Relaxed surfaces of Ag8In2Sn (C2/m)

Miller indices refer to the conventional cell with roughly a = 15.2 Å, b = 4.3 Å, c = 6.7 Å, beta = 105.9°. A slab's termination, or an adsorbate's site, needn't be the most stable one. Unless it was free, the lattice is the bulk crystal's, which may come from another functional.

A (51-1) slab (32 Ag, 8 In and 4 Sn atoms), relaxed in RPBE:
44
Lattice="8.1788 0 0 0.3734 10.8949 0 0 0 22.1021" pbc="T T F"
In 1.045 3.278 6.959
In 4.164 2.259 7.124
Sn 2.799 8.229 7.129
Ag 1.811 0.348 7.267
Ag 7.007 1.273 7.32
Ag 6.353 4.271 7.294
Ag 3.423 5.235 7.293
Ag 0.489 6.256 7.299
Ag 5.71 7.251 7.275
Ag 8.022 9.175 7.343
Ag 5.098 10.201 7.314
In 6.817 5.982 9.701
Ag 3.33 9.915 9.719
Sn 0.053 0.042 9.762
Ag 5.207 1.02 9.789
Ag 2.354 2.011 9.84
Ag 7.578 3.001 9.828
Ag 4.618 3.95 9.795
Ag 3.936 7.001 9.756
Ag 1.103 7.9 9.839
Ag 6.257 8.975 9.761
In 1.764 4.917 9.861
In 4.432 8.712 12.241
Ag 3.469 0.723 12.262
Ag 0.616 1.714 12.314
Sn 5.769 2.692 12.34
Ag 8.118 4.654 12.341
Ag 5.093 5.729 12.263
Ag 2.26 6.627 12.346
Ag 1.578 9.679 12.307
Ag 6.797 10.628 12.275
Ag 2.866 3.714 12.383
In 7.558 7.647 12.401
Ag 6.995 1.46 14.782
Ag 4.011 2.386 14.835
Ag 1.098 3.428 14.788
Ag 6.353 4.454 14.759
Ag 0.486 6.377 14.827
Ag 5.707 7.373 14.804
Ag 2.773 8.394 14.809
Ag 8.021 9.358 14.808
In 1.658 0.475 14.979
Sn 3.397 5.399 14.973
In 5.151 10.351 15.143

A (51-1) slab with H2O added as an adsorbate (32 Ag, 2 H, 8 In, 1 O and 4 Sn atoms), relaxed in RPBE with the first 22 atoms held:
47
Lattice="8.1788 0 0 0.3734 10.8949 0 0 0 22.1021" pbc="T T F"
In 1.045 3.278 5.709
In 4.164 2.259 5.874
Sn 2.799 8.229 5.879
Ag 1.811 0.348 6.017
Ag 6.353 4.271 6.044
Ag 3.423 5.235 6.043
Ag 0.489 6.256 6.049
Ag 5.71 7.251 6.025
Ag 7.007 1.273 6.07
Ag 8.022 9.175 6.093
Ag 5.098 10.201 6.064
Sn 0.053 0.042 8.512
Ag 5.207 1.02 8.539
Ag 4.618 3.95 8.545
In 6.817 5.982 8.451
Ag 3.936 7.001 8.506
Ag 6.257 8.975 8.511
Ag 3.33 9.915 8.469
Ag 2.354 2.011 8.59
Ag 7.578 3.001 8.578
In 1.764 4.917 8.611
Ag 1.103 7.9 8.589
Ag 3.468 0.725 11.001
Ag 5.101 5.729 11.007
In 4.432 8.717 11.001
Ag 6.792 10.628 11.04
Ag 0.606 1.711 11.052
Sn 5.75 2.697 11.101
Ag 2.859 3.706 11.131
Ag 8.114 4.652 11.098
Ag 2.266 6.622 11.091
In 7.563 7.656 11.145
Ag 1.581 9.679 11.063
Ag 7.009 1.456 13.535
Ag 1.1 3.424 13.536
Ag 6.367 4.445 13.516
Ag 4.021 2.371 13.589
Ag 0.493 6.374 13.58
Ag 5.728 7.37 13.554
Ag 2.787 8.384 13.558
Ag 8.032 9.353 13.564
In 1.68 0.459 13.704
Sn 3.43 5.392 13.693
In 5.176 10.342 13.983
H 6.836 8.291 16.68
O 6.466 8.891 17.349
H 6.101 8.296 18.023

A (51-1) slab with NH3 added as an adsorbate (32 Ag, 3 H, 8 In, 1 N and 4 Sn atoms), relaxed in RPBE with the first 22 atoms held:
48
Lattice="8.1788 0 0 0.3734 10.8949 0 0 0 22.1021" pbc="T T F"
In 1.045 3.278 5.709
In 4.164 2.259 5.874
Sn 2.799 8.229 5.879
Ag 1.811 0.348 6.017
Ag 6.353 4.271 6.044
Ag 3.423 5.235 6.043
Ag 0.489 6.256 6.049
Ag 5.71 7.251 6.025
Ag 7.007 1.273 6.07
Ag 8.022 9.175 6.093
Ag 5.098 10.201 6.064
Sn 0.053 0.042 8.512
Ag 5.207 1.02 8.539
Ag 4.618 3.95 8.545
In 6.817 5.982 8.451
Ag 3.936 7.001 8.506
Ag 6.257 8.975 8.511
Ag 3.33 9.915 8.469
Ag 2.354 2.011 8.59
Ag 7.578 3.001 8.578
In 1.764 4.917 8.611
Ag 1.103 7.9 8.589
Ag 3.475 0.718 10.992
Ag 0.614 1.707 11.037
In 4.432 8.712 10.984
Ag 6.789 10.621 11.027
Sn 5.777 2.715 11.147
Ag 2.866 3.699 11.098
Ag 8.09 4.649 11.147
Ag 5.128 5.708 11.057
Ag 2.279 6.62 11.061
In 7.568 7.662 11.129
Ag 1.58 9.676 11.061
Ag 7.035 1.392 13.501
Ag 1.143 3.38 13.51
Ag 0.523 6.385 13.537
Ag 5.716 7.38 13.521
Ag 4.005 2.336 13.553
Sn 3.38 5.394 13.649
Ag 2.79 8.383 13.562
Ag 8.032 9.324 13.583
In 1.68 0.427 13.702
Ag 6.394 4.395 13.651
In 5.17 10.335 13.913
N 6.477 4.4 16.191
H 7.002 5.204 16.539
H 6.925 3.557 16.554
H 5.538 4.449 16.591
